Relaxed crystal structures

CdGa2Te4 (I-4), relaxed in PBE:
{"group": "I-4", "cell": {"a": 6.276, "c": 11.973}, "sites": [["Cd", "2a", 0, 0, 0], ["Ga", "2b", 0, 0, 0.5], ["Ga", "2c", 0, 0.5, 0.25], ["Te", "8g", 0.2256, 0.2469, 0.6381]]}

CuZnPS4 (I-4), relaxed in PBE:
{"group": "I-4", "cell": {"a": 5.135, "c": 10.343}, "sites": [["Cu", "2a", 0, 0, 0], ["P", "2b", 0, 0, 0.5], ["Zn", "2c", 0, 0.5, 0.25], ["S", "8g", 0.2131, 0.2462, 0.6212]]}

CuWPN4 (I-4), relaxed in PBE:
{"group": "I-4", "cell": {"a": 4.553, "c": 8.507}, "sites": [["Cu", "2a", 0, 0, 0], ["P", "2b", 0, 0, 0.5], ["W", "2c", 0, 0.5, 0.25], ["N", "8g", 0.2338, 0.1814, 0.6123]]}

NaWPN4 (I-4), relaxed in PBE:
{"group": "I-4", "cell": {"a": 5.265, "c": 8.021}, "sites": [["Na", "2a", 0, 0, 0], ["P", "2b", 0, 0, 0.5], ["W", "2c", 0, 0.5, 0.25], ["N", "8g", 0.2332, 0.1056, 0.6165]]}

KWPN4 (I-4), relaxed in PBE:
{"group": "I-4", "cell": {"a": 5.627, "c": 8.009}, "sites": [["K", "2a", 0, 0, 0], ["P", "2b", 0, 0, 0.5], ["W", "2c", 0, 0.5, 0.25], ["N", "8g", 0.2341, 0.0381, 0.6173]]}

NaReSiN4 (I-4), relaxed in PBE:
{"group": "I-4", "cell": {"a": 5.29, "c": 8.09}, "sites": [["Na", "2a", 0, 0, 0], ["Si", "2b", 0, 0, 0.5], ["Re", "2c", 0, 0.5, 0.25], ["N", "8g", 0.2443, 0.1124, 0.6218]]}

BaWSiN4 (I-4), relaxed in PBE:
{"group": "I-4", "cell": {"a": 5.613, "c": 8.137}, "sites": [["Ba", "2a", 0, 0, 0], ["Si", "2b", 0, 0, 0.5], ["W", "2c", 0, 0.5, 0.25], ["N", "8g", 0.2399, 0.0842, 0.6216]]}

BaWSiN4 (I-4), relaxed in PBE:
{"group": "I-4", "cell": {"a": 5.607, "c": 8.046}, "sites": [["Ba", "2a", 0, 0, 0], ["W", "2b", 0, 0, 0.5], ["Si", "2c", 0, 0.5, 0.25], ["N", "8g", 0.2596, 0.0851, 0.6304]]}

SrMoSiN4 (I-4), relaxed in PBE:
{"group": "I-4", "cell": {"a": 5.412, "c": 7.93}, "sites": [["Sr", "2a", 0, 0, 0], ["Mo", "2b", 0, 0, 0.5], ["Si", "2c", 0, 0.5, 0.25], ["N", "8g", 0.2601, 0.1159, 0.6295]]}

CaMoSiN4 (I-4), relaxed in PBE:
{"group": "I-4", "cell": {"a": 5.206, "c": 7.984}, "sites": [["Ca", "2a", 0, 0, 0], ["Mo", "2b", 0, 0, 0.5], ["Si", "2c", 0, 0.5, 0.25], ["N", "8g", 0.2641, 0.1395, 0.6268]]}

SrMoN2 (P63/mmc), relaxed in PBE:
{"group": "P6_3/mmc", "cell": {"a": 3.098, "c": 12.006}, "sites": [["Sr", "2a", 0, 0, 0], ["Mo", "2d", "1/3", "2/3", 0.75], ["N", "4f", "1/3", "2/3", 0.1473]]}
